Relaxed crystal structures

Pm6BiO12 (R-3), relaxed in r2SCAN:
{"group": "R-3", "cell": {"a": 10.208, "c": 9.665}, "sites": [["Pm", "18f", 0.0489, 0.2589, 0.6493], ["Bi", "3a", 0, 0, 0], ["O", "18f", 0.0377, 0.2239, 0.4012], ["O", "18f", 0.0432, 0.198, 0.8905]]}
